Relaxed point defects in CsGaP (C2/m)

Each is one defect in a periodic cell, named by the atoms that it adds and removes. Nearby atoms may have rearranged, and its site needn't be the most stable one. Unless it was free, the lattice is the bulk crystal's, which may come from another functional.

P in place of one Cs atom (Cs15Ga16P17, charge +2), loosely relaxed in r2SCAN:
48
Lattice="1.2141 8.1524 -8.1904 -1.2141 8.1524 8.1904 9.4275 0 8.1388" pbc="T T T"
Cs 4.702 8.135 -2.96
P 2.168 6.092 -1.478
P 2.175 10.192 -1.48
P 7.469 8.151 -1.173
Ga 1.421 8.14 -0.439
Ga 1.365 4.1 -0.274
Ga 1.356 12.2 -0.284
Ga 6.608 6.071 -0.185
Ga 6.62 10.201 -0.149
Ga 3.958 6.102 0.274
Ga 3.926 10.163 0.271
Ga 9.309 8.118 0.426
P 3.137 4.076 1.397
P 3.037 8.143 1.367
P 3.148 12.226 1.374
P 8.444 6.025 1.497
P 8.428 10.212 1.518
Cs 6.121 3.658 2.73
Cs 6.075 8.091 2.741
Cs 6.143 12.553 2.717
Cs 0.723 6.074 2.793
Cs 0.731 10.242 2.77
Cs 0.873 14.309 2.826
Cs 0.879 2.011 2.855
Cs 8.535 5.979 5.273
Cs 3.022 8.183 5.253
Cs 8.553 10.301 5.254
Cs 8.427 14.383 5.333
Cs 8.447 1.974 5.427
Cs 3.274 4.141 5.444
Cs 3.276 12.179 5.393
P 6.128 8.134 6.432
P 0.837 6.113 6.804
P 0.848 10.194 6.8
P 6.262 12.182 6.899
P 6.228 4.146 7.021
Ga 5.28 10.063 7.734
Ga 5.32 6.3 7.812
Ga 0.085 8.165 8.004
Ga 8.053 8.15 7.971
Ga 2.703 10.154 8.429
Ga 8.115 3.933 8.498
Ga 2.645 6.164 8.46
Ga 8.105 12.29 8.474
P 7.141 9.942 9.342
P 7.094 6.505 9.486
P 2.014 8.168 9.623
P 7.117 8.276 10.742

P in place of one Cs atom (Cs15Ga16P17, charge -2), loosely relaxed in r2SCAN:
48
Lattice="1.2141 8.1524 -8.1904 -1.2141 8.1524 8.1904 9.4275 0 8.1388" pbc="T T T"
Cs 4.629 8.209 -2.483
P 2.232 6.095 -1.372
P 2.191 10.21 -1.402
P 7.536 8.16 -1.133
Ga 1.254 12.353 -0.417
Ga 1.353 4.03 -0.289
Ga 1.349 8.163 -0.303
Ga 6.682 6.063 -0.154
Ga 6.709 10.222 -0.177
Ga 4.036 6.081 0.336
Ga 4.003 10.244 0.305
Ga 9.357 8.101 0.423
P 3.146 12.335 1.191
P 3.169 4.044 1.4
P 3.158 8.165 1.414
P 8.578 10.233 1.505
P 8.498 6 1.551
Cs 1.071 1.861 2.747
Cs 0.861 10.285 2.665
Cs 6.154 12.216 2.74
Cs 1.054 14.364 2.734
Cs 0.862 6.073 2.792
Cs 6.194 8.129 2.754
Cs 6.119 3.701 2.866
Cs 8.538 1.904 5.345
Cs 8.652 10.364 5.347
Cs 3.326 12.332 5.289
Cs 8.653 6.087 5.386
Cs 3.179 8.021 5.546
Cs 3.189 4.26 5.684
P 0.331 6.12 6.335
P 6.351 8.185 6.636
P 0.951 10.166 6.745
P 6.349 4.03 6.757
P 6.333 12.292 6.78
Ga -0.008 8.007 7.758
Ga 5.496 10.195 7.828
Ga 5.642 6.148 7.863
Ga 2.896 10.296 8.313
Ga 8.197 4.056 8.437
Ga 8.163 8.159 8.372
Ga 8.15 12.213 8.47
Ga 3.347 6.141 8.907
P 2.166 8.191 9.188
P 7.381 6.111 9.478
P 7.259 10.1 9.531
P 3.267 7.389 10.937
Cs 6.654 6.485 12.905

P in place of one Cs atom (Cs15Ga16P17, charge -4), loosely relaxed in r2SCAN:
48
Lattice="1.2141 8.1524 -8.1904 -1.2141 8.1524 8.1904 9.4275 0 8.1388" pbc="T T T"
Cs 4.633 8.159 -3.024
P 2.203 6.122 -1.462
P 2.228 10.194 -1.452
P 7.314 8.042 -1.263
Ga 1.277 4.025 -0.353
Ga 1.313 12.279 -0.353
Ga 1.357 8.149 -0.349
Ga 6.685 10.144 -0.284
Ga 6.613 6.023 -0.214
Ga 9.256 8.129 0.184
Ga 3.996 6.052 0.274
Ga 4.031 10.173 0.274
P 3.104 4.049 1.36
P 3.14 8.119 1.398
P 3.114 12.234 1.355
P 8.443 5.993 1.467
P 8.466 10.19 1.469
Cs 6.144 12.435 2.632
Cs 0.921 1.959 2.735
Cs 6.19 8.112 2.702
Cs 0.839 10.207 2.72
Cs 0.929 14.394 2.662
Cs 6.083 3.598 2.805
Cs 0.901 6.045 2.85
Cs 8.323 14.353 5.152
Cs 8.528 5.987 5.449
Cs 8.609 10.233 5.407
Cs 3.27 12.214 5.418
Cs 3.247 8.141 5.472
Cs 3.352 4.204 5.648
P 6.429 3.747 6.621
P 0.865 10.156 6.713
P 6.299 12.269 6.734
P 0.822 6.203 6.768
P 6.28 8.209 6.765
Ga 5.457 10.213 7.873
Ga -0.029 8.208 8.043
Ga 8.084 3.992 8.351
Ga 8.178 8.155 8.383
Ga 2.763 10.149 8.418
Ga 8.133 12.222 8.413
Ga 2.714 6.229 8.479
Ga 5.288 6.95 8.66
P 7.424 6.102 9.48
P 7.329 10.177 9.465
P 2.4 8.216 9.852
P 4.51 7.988 10.634
Cs 7.2 9.747 13.201

P in place of one Cs atom (Cs15Ga16P17, charge +1, atomic moments summing to 0.5 μB), loosely relaxed in r2SCAN:
48
Lattice="1.2141 8.1524 -8.1904 -1.2141 8.1524 8.1904 9.4275 0 8.1388" pbc="T T T"
Cs 4.689 8.139 -2.933
P 2.182 6.097 -1.481
P 2.189 10.203 -1.475
P 7.468 8.153 -1.157
Ga 1.381 8.147 -0.441
Ga 1.352 4.1 -0.276
Ga 1.34 12.211 -0.283
Ga 6.6 6.071 -0.172
Ga 6.602 10.211 -0.143
Ga 3.96 6.108 0.274
Ga 3.945 10.177 0.278
Ga 9.31 8.127 0.426
P 3.137 4.072 1.387
P 3.032 8.147 1.36
P 3.135 12.233 1.376
P 8.438 6.021 1.505
P 8.429 10.224 1.522
Cs 6.129 3.64 2.708
Cs 6.071 8.108 2.724
Cs 6.133 12.568 2.7
Cs 0.88 2.016 2.84
Cs 0.707 6.09 2.759
Cs 0.716 10.233 2.754
Cs 0.876 14.303 2.816
Cs 8.545 5.979 5.287
Cs 3.037 8.171 5.271
Cs 8.559 10.3 5.281
Cs 8.427 14.382 5.348
Cs 8.437 1.963 5.436
Cs 3.282 4.149 5.441
Cs 3.279 12.17 5.412
P 6.155 8.138 6.442
P 0.841 6.12 6.798
P 0.847 10.194 6.8
P 6.265 12.185 6.916
P 6.239 4.146 7.014
Ga 5.278 10.051 7.745
Ga 5.287 6.295 7.802
Ga 8.105 8.144 7.99
Ga 0.078 8.157 8.005
Ga 2.685 6.167 8.438
Ga 2.71 10.144 8.42
Ga 8.121 3.962 8.508
Ga 8.123 12.292 8.473
P 7.134 9.918 9.336
P 7.094 6.476 9.443
P 1.996 8.16 9.617
P 7.097 8.244 10.75

P in place of one Cs atom (Cs15Ga16P17, charge -3, atomic moments summing to 0.4 μB), loosely relaxed in r2SCAN:
48
Lattice="1.2141 8.1524 -8.1904 -1.2141 8.1524 8.1904 9.4275 0 8.1388" pbc="T T T"
Cs 4.695 8.177 -2.96
P 2.219 6.125 -1.466
P 2.226 10.209 -1.473
P 7.41 8.034 -1.224
Ga 1.356 8.159 -0.359
Ga 1.301 12.266 -0.354
Ga 1.277 4.049 -0.325
Ga 6.711 10.155 -0.291
Ga 6.626 6.02 -0.198
Ga 4.004 6.076 0.275
Ga 9.231 8.107 0.311
Ga 4.03 10.182 0.252
P 3.105 12.243 1.337
P 3.125 4.06 1.352
P 3.137 8.138 1.384
P 8.468 5.989 1.499
P 8.486 10.192 1.478
Cs 6.143 12.41 2.624
Cs 0.933 1.965 2.718
Cs 6.17 8.111 2.711
Cs 0.833 10.205 2.731
Cs 0.946 14.385 2.702
Cs 6.098 3.633 2.812
Cs 0.899 6.059 2.839
Cs 8.312 14.312 5.107
Cs 8.593 10.219 5.407
Cs 3.265 12.19 5.425
Cs 8.533 6.01 5.452
Cs 3.248 8.143 5.461
Cs 3.37 4.224 5.643
P 6.442 3.758 6.62
P 0.811 6.194 6.738
P 6.29 12.264 6.749
P 6.265 8.207 6.776
P 0.854 10.132 6.774
Ga -0.157 8.161 7.817
Ga 5.458 10.212 7.875
Ga 8.086 4.013 8.353
Ga 8.172 8.157 8.385
Ga 2.788 10.157 8.431
Ga 8.135 12.21 8.417
Ga 2.706 6.228 8.467
Ga 5.274 6.935 8.646
P 7.407 6.111 9.488
P 7.317 10.175 9.476
P 2.409 8.22 9.836
P 4.46 7.951 10.643
Cs 7.191 9.755 13.173

P in place of one Ga atom (Cs16Ga15P17, charge -2), relaxed in r2SCAN:
48
Lattice="1.2141 8.1524 -8.1904 -1.2141 8.1524 8.1904 9.4275 0 8.1388" pbc="T T T"
Cs 4.343 8.131 -2.664
P 2.611 5.61 -1.722
P 7.495 8.19 -1.496
P 1.939 10.102 -1.107
Ga 1.532 3.956 -0.473
P 0.679 8.393 -0.522
Ga 6.597 10.205 -0.361
Ga 6.622 6.146 -0.314
Ga 1.266 12.244 -0.139
Ga 4.051 6.043 0.189
Ga 9.323 8.176 0.196
Ga 4 10.018 0.425
P 8.481 10.267 1.245
P 3.16 4.003 1.39
P 8.485 6.197 1.372
P 3.181 12.217 1.43
P 3.64 8.022 1.651
Cs 0.918 6.248 2.272
Cs 0.908 9.989 2.537
Cs 6.243 12.31 2.595
Cs 0.811 2.064 2.69
Cs 6.061 4.371 2.86
Cs 0.866 14.195 2.856
Cs 6.578 8.253 3.07
Cs 3.523 11.617 5.118
Cs 3.215 7.82 5.24
Cs 8.59 10.358 5.299
Cs 8.596 14.329 5.316
Cs 8.6 2.172 5.37
Cs 8.788 6.199 5.549
Cs 3.07 3.85 5.584
P 6.192 4.185 6.678
P 6.135 8.338 6.714
P 1.004 9.977 6.72
P 0.899 6.033 6.84
P 6.321 12.287 6.786
Ga 5.387 6.23 7.816
Ga 0.089 8.092 7.907
Ga 5.342 10.319 7.935
Ga 8.112 4.15 8.298
Ga 7.89 8.495 8.392
Ga 2.764 6.106 8.482
Ga 2.766 10.145 8.458
Ga 8.081 12.298 8.52
P 7.243 6.274 9.427
P 1.896 8.117 9.62
P 7.095 10.381 9.715
Cs 4.887 8.221 10.978

P in place of one Ga atom (Cs16Ga15P17, charge +1, atomic moments summing to 0.5 μB), loosely relaxed in r2SCAN:
48
Lattice="1.2141 8.1524 -8.1904 -1.2141 8.1524 8.1904 9.4275 0 8.1388" pbc="T T T"
Cs 4.559 8.159 -2.824
P 7.509 8.16 -1.427
P 2.229 6.271 -1.337
P 2.222 10.052 -1.334
Ga 6.696 6.109 -0.315
Ga 6.702 10.213 -0.322
Ga 1.287 4.097 -0.239
P 1.61 8.154 -0.212
Ga 1.286 12.216 -0.222
Ga 9.331 8.154 0.237
Ga 4.123 6.053 0.284
Ga 4.125 10.236 0.282
P 3.298 8.126 1.343
P 3.15 4.078 1.37
P 8.491 6.106 1.369
P 8.494 10.204 1.362
P 3.158 12.208 1.392
Cs 0.822 6.149 2.679
Cs 0.825 10.12 2.66
Cs 0.853 2.029 2.777
Cs 6.156 4.093 2.758
Cs 6.223 8.166 2.75
Cs 6.163 12.202 2.798
Cs 0.86 14.26 2.776
Cs 8.562 2.04 5.344
Cs 3.138 8.146 5.339
Cs 3.246 4.042 5.42
Cs 8.567 6.145 5.405
Cs 8.561 10.162 5.426
Cs 3.247 12.267 5.435
Cs 8.563 14.277 5.354
P 6.277 4.093 6.72
P 6.1 8.156 6.653
P 6.282 12.236 6.737
P 0.934 6.059 6.788
P 0.93 10.246 6.775
Ga 5.372 10.21 7.844
Ga 5.362 6.099 7.852
Ga 0.076 8.152 7.893
Ga 8.072 4.096 8.422
Ga 2.768 6.1 8.448
Ga 7.842 8.139 8.366
Ga 2.769 10.186 8.441
Ga 8.072 12.208 8.436
P 1.912 8.144 9.534
P 7.183 10.188 9.546
P 7.173 6.098 9.554
Cs 4.919 8.159 10.927

P in place of one Ga atom (Cs16Ga15P17, charge -1, atomic moments summing to 0.5 μB), loosely relaxed in r2SCAN:
48
Lattice="1.2141 8.1524 -8.1904 -1.2141 8.1524 8.1904 9.4275 0 8.1388" pbc="T T T"
Cs 4.449 8.138 -2.766
P 7.508 8.167 -1.507
P 2.267 6.071 -1.393
P 2.033 9.998 -1.169
P 0.847 8.224 -0.505
Ga 1.373 4.059 -0.35
Ga 6.618 10.175 -0.356
Ga 6.621 6.141 -0.344
Ga 1.285 12.222 -0.206
Ga 9.328 8.163 0.177
Ga 4.041 6.185 0.318
Ga 4.032 10.009 0.415
P 8.485 6.144 1.318
P 8.496 10.23 1.26
P 3.153 4.04 1.363
P 3.169 12.209 1.388
P 3.649 8.086 1.754
Cs 0.936 6.249 2.469
Cs 0.93 9.997 2.532
Cs 0.835 2.051 2.721
Cs 6.191 12.221 2.671
Cs 6.092 4.239 2.776
Cs 0.842 14.213 2.786
Cs 6.616 8.199 3.045
Cs 8.596 2.097 5.308
Cs 3.217 8.047 5.337
Cs 8.599 14.291 5.295
Cs 8.649 6.133 5.442
Cs 8.607 10.289 5.359
Cs 3.289 12.143 5.361
Cs 3.129 3.895 5.539
P 6.237 4.109 6.682
P 6.179 8.234 6.71
P 0.968 10.139 6.732
P 6.294 12.261 6.729
P 0.93 6.056 6.788
Ga 5.402 6.142 7.819
Ga 0.09 8.134 7.873
Ga 5.368 10.257 7.861
Ga 8.116 4.099 8.333
Ga 7.935 8.307 8.356
Ga 2.769 10.178 8.434
Ga 8.08 12.259 8.438
Ga 2.772 6.093 8.45
P 7.261 6.167 9.454
P 1.909 8.129 9.559
P 7.167 10.284 9.591
Cs 4.922 8.168 10.892
